Relaxed structures: monolayer ZrSe3 on Sb(0001)

The learned potential PET-MAD placed the sheet on the contact. DFT then relaxed the sheet and the contact's outer planes.

The sheet on a slab of the contact (Sb30Se24Zr8), relaxed in r2SCAN+rVV10:
62
Lattice="-7.5221 0 0 -3.7611 -10.8965 0 0 0 32.5933" pbc="T T F"
Sb -5.015 -8.717 7.057
Sb -8.776 -6.538 7.057
Sb -5.015 -4.359 7.057
Sb -1.254 -2.179 7.057
Sb -5.015 0 7.057
Sb -10.03 -8.717 8.563
Sb -6.268 -6.538 8.563
Sb -2.507 -4.359 8.563
Sb -6.268 -2.179 8.563
Sb -2.507 0 8.563
Sb -7.522 -8.717 10.881
Sb -3.761 -6.538 10.881
Sb -7.522 -4.359 10.881
Sb -3.761 -2.179 10.881
Sb 0 0 10.881
Sb -5.015 -8.717 12.37
Sb -8.776 -6.538 12.37
Sb -5.015 -4.359 12.37
Sb -1.254 -2.179 12.37
Sb -5.015 0 12.37
Sb -10.027 -8.718 14.678
Sb -6.261 -6.541 14.697
Sb -2.514 -4.363 14.721
Sb -6.26 -2.184 14.691
Sb -2.503 -0.006 14.673
Sb -7.519 -8.728 16.186
Sb -3.757 -6.561 16.223
Sb -7.513 -4.361 16.203
Sb -3.758 -2.163 16.218
Sb -7.52 -0.002 16.186
Se -5.588 -8.551 19.33
Se -9.354 -5.515 19.339
Se -5.609 -5.515 19.343
Se -5.612 -3.096 19.345
Se -1.831 -3.097 19.338
Se -5.586 -0.062 19.33
Se -9.377 -8.539 19.353
Se -1.856 -0.073 19.354
Zr -3.723 -4.305 20.945
Zr -3.723 -9.762 20.953
Zr -7.484 -9.746 20.954
Zr -7.483 -4.306 20.962
Se -7.482 -7.03 21.926
Se -3.723 -7.031 21.923
Se -7.482 -1.583 21.926
Se -3.723 -1.581 21.924
Se -9.364 -9.756 22.94
Se -5.602 -9.754 22.94
Se -5.597 -4.307 22.94
Se -1.847 -4.307 22.939
Zr -9.365 -7.032 23.906
Zr -5.602 -7.031 23.908
Zr -5.602 -1.583 23.908
Zr -1.842 -1.583 23.906
Se -7.484 -8.204 25.539
Se -3.721 -8.206 25.537
Se -7.484 -5.856 25.535
Se -3.722 -5.858 25.538
Se -7.484 -2.758 25.536
Se -3.721 -2.756 25.54
Se -7.484 -0.41 25.538
Se -3.722 -0.407 25.536

The sheet on a slab of the contact (Sb40Se24Zr8), relaxed in r2SCAN+rVV10:
72
Lattice="-7.5221 0 0 -3.7611 -10.8965 0 0 0 36.4699" pbc="T T F"
Sb -10.03 -8.717 7.13
Sb -6.268 -6.538 7.13
Sb -2.507 -4.359 7.13
Sb -6.268 -2.179 7.13
Sb -2.507 0 7.13
Sb -7.522 -8.717 8.636
Sb -3.761 -6.538 8.636
Sb -7.522 -4.359 8.636
Sb -3.761 -2.179 8.636
Sb 0 0 8.636
Sb -5.015 -8.717 10.948
Sb -8.776 -6.538 10.948
Sb -5.015 -4.359 10.948
Sb -1.254 -2.179 10.948
Sb -5.015 0 10.948
Sb -10.03 -8.717 12.442
Sb -6.268 -6.538 12.442
Sb -2.507 -4.359 12.442
Sb -6.268 -2.179 12.442
Sb -2.507 0 12.442
Sb -7.522 -8.717 14.722
Sb -3.761 -6.538 14.722
Sb -7.522 -4.359 14.722
Sb -3.761 -2.179 14.722
Sb 0 0 14.722
Sb -5.015 -8.717 16.217
Sb -8.776 -6.538 16.217
Sb -5.015 -4.359 16.217
Sb -1.254 -2.179 16.217
Sb -5.015 0 16.217
Sb -6.245 -10.893 18.543
Sb -6.244 -6.536 18.531
Sb -2.487 -4.358 18.514
Sb -6.252 -2.173 18.523
Sb -10.021 -8.715 18.564
Sb -7.501 -8.712 20.048
Sb -7.509 -4.357 20.03
Sb -3.746 -2.186 20.032
Sb -3.746 -6.515 20.06
Sb -7.506 -0.016 20.071
Se -9.353 -9.806 23.185
Se -5.604 -9.805 23.187
Se -9.348 -7.39 23.183
Se -5.61 -7.388 23.191
Se -5.582 -4.353 23.177
Se -1.853 -4.364 23.199
Se -5.611 -1.936 23.196
Se -1.824 -1.946 23.176
Zr -7.48 -8.599 24.808
Zr -3.719 -8.596 24.792
Zr -7.48 -3.157 24.799
Zr -3.719 -3.141 24.801
Se -7.479 -5.875 25.772
Se -3.72 -5.872 25.769
Se -7.481 -0.426 25.769
Se -3.718 -0.425 25.772
Se -9.366 -8.598 26.785
Se -5.594 -8.598 26.786
Se -5.6 -3.151 26.786
Se -1.838 -3.149 26.786
Zr -9.361 -5.874 27.752
Zr -5.599 -5.875 27.754
Zr -5.601 -0.427 27.752
Zr -1.838 -0.426 27.754
Se -7.481 -10.147 29.381
Se -3.719 -10.149 29.384
Se -7.481 -7.05 29.383
Se -3.719 -7.047 29.386
Se -7.481 -4.701 29.384
Se -3.719 -4.699 29.383
Se -7.48 -1.601 29.384
Se -3.72 -1.599 29.385
